Relaxed structures: Pnma MoO3(100) on P-3m1 SrMg2As2(0001)

6 cells of MoO3(100) on 5 of SrMg2As2(0001), with [001] along [1-100]; the film is strained by −0.5% and −2.3% in the plane and +1.5% along its normal. The learned potential PET-MAD placed the film on the substrate, for up to three pairs of terminations. DFT then relaxed up to 6 Å on each side of the interface, with the rest of the substrate held and the rest of the film rigid, and the same atoms of each slab alone.

The strained slab of Pnma MoO3(100) alone (36 Mo and 108 O atoms), relaxed in r2SCAN+rVV10:
144
Lattice="0 7.6245 0 -11.0049 -3.8122 0 0 0 33.6" pbc="T T F"
O -10.64 -1.163 6.796
O -6.977 -1.162 6.796
O -3.306 -0.924 6.784
O -10.64 2.65 6.796
O -6.977 2.649 6.796
O -3.306 2.89 6.784
Mo -3.306 -0.798 8.443
Mo -3.306 3.015 8.443
Mo -10.642 -1.281 8.457
Mo -6.974 -1.281 8.457
Mo -10.643 2.532 8.456
Mo -6.974 2.531 8.457
O -10.64 -3.021 8.723
O -10.643 0.791 8.722
O -6.97 0.791 8.724
O -3.306 0.947 8.707
O -6.973 4.603 8.722
O -3.303 4.76 8.709
O -8.807 -1.02 9.002
O -5.139 -1.021 8.997
O -8.807 2.785 9.003
O -5.14 2.798 8.996
O -1.47 2.791 8.997
O -1.47 6.611 8.997
O -10.64 -1.057 10.883
O -6.974 -1.057 10.883
O -3.305 -1.021 10.88
O -10.64 2.756 10.883
O -6.974 2.755 10.883
O -3.305 2.791 10.88
O -8.809 -2.875 11.162
O -8.806 0.937 11.163
O -5.142 0.939 11.162
O -1.468 0.939 11.163
O -5.139 4.752 11.163
O -1.471 4.752 11.162
Mo -8.806 -0.799 11.426
Mo -5.139 -0.8 11.427
Mo -8.806 3.013 11.426
Mo -5.139 3.012 11.427
Mo -1.468 3.012 11.427
Mo -1.468 6.824 11.427
O -8.805 -0.921 13.091
O -5.136 -0.921 13.091
O -8.805 2.891 13.091
O -5.136 2.891 13.091
O -1.468 2.891 13.091
O -1.468 6.703 13.091
O -10.648 -2.82 13.727
O -10.648 0.992 13.727
O -6.98 0.992 13.727
O -3.311 0.992 13.727
O -6.98 4.804 13.727
O -3.311 4.804 13.727
Mo -10.646 -2.689 15.396
Mo -10.646 1.123 15.396
Mo -6.977 1.123 15.396
Mo -3.309 1.123 15.396
Mo -6.977 4.935 15.396
Mo -3.309 4.935 15.396
O -10.645 -0.949 15.655
O -6.977 -0.948 15.655
O -3.308 -0.949 15.655
O -10.645 2.864 15.655
O -6.977 2.864 15.655
O -3.308 2.864 15.655
O -8.811 -2.946 15.938
O -8.811 0.867 15.938
O -5.143 0.867 15.938
O -1.475 0.867 15.938
O -5.143 4.679 15.938
O -1.475 4.679 15.938
O -10.644 -2.94 17.802
O -10.644 0.872 17.802
O -6.976 0.872 17.802
O -3.307 0.872 17.802
O -6.976 4.684 17.802
O -3.307 4.684 17.802
O -8.809 -1.126 18.084
O -5.141 -1.126 18.084
O -8.809 2.686 18.084
O -5.141 2.686 18.084
O -1.473 2.686 18.084
O -1.473 6.498 18.084
Mo -8.81 0.615 18.344
Mo -5.141 0.615 18.344
Mo -1.473 0.615 18.344
Mo -8.81 4.427 18.344
Mo -5.141 4.427 18.344
Mo -1.473 4.427 18.344
O -8.807 0.745 20.012
O -5.138 0.745 20.012
O -1.47 0.745 20.012
O -8.807 4.557 20.012
O -5.138 4.557 20.012
O -1.47 4.557 20.012
O -10.653 -1.166 20.624
O -6.985 -1.166 20.624
O -10.653 2.646 20.624
O -6.985 2.646 20.624
O -3.316 2.646 20.624
O -3.316 6.458 20.624
Mo -10.653 -1.279 22.291
Mo -6.985 -1.279 22.291
Mo -10.653 2.534 22.291
Mo -6.985 2.534 22.291
Mo -3.316 2.534 22.291
Mo -3.316 6.346 22.291
O -10.66 -3.015 22.561
O -10.66 0.797 22.561
O -6.992 0.797 22.561
O -3.324 0.797 22.561
O -6.992 4.609 22.561
O -3.324 4.609 22.561
O -8.824 -1.027 22.83
O -5.156 -1.027 22.83
O -8.824 2.785 22.83
O -5.156 2.785 22.83
O -1.488 2.785 22.83
O -1.488 6.597 22.83
O -10.658 -1.067 24.713
O -6.99 -1.067 24.713
O -3.321 -1.067 24.713
O -10.658 2.745 24.713
O -6.99 2.745 24.713
O -3.321 2.745 24.713
O -8.825 -2.885 25.003
O -8.825 0.927 25.003
O -5.157 0.927 25.003
O -1.489 0.927 25.003
O -5.157 4.739 25.003
O -1.489 4.74 25.003
Mo -8.823 -0.812 25.266
Mo -5.154 -0.812 25.266
Mo -8.823 3 25.266
Mo -5.154 3 25.266
Mo -1.486 3 25.266
Mo -1.486 6.812 25.266
O -8.822 -0.932 26.926
O -5.154 -0.932 26.926
O -8.822 2.88 26.926
O -5.154 2.88 26.926
O -1.486 2.88 26.926
O -1.486 6.692 26.926
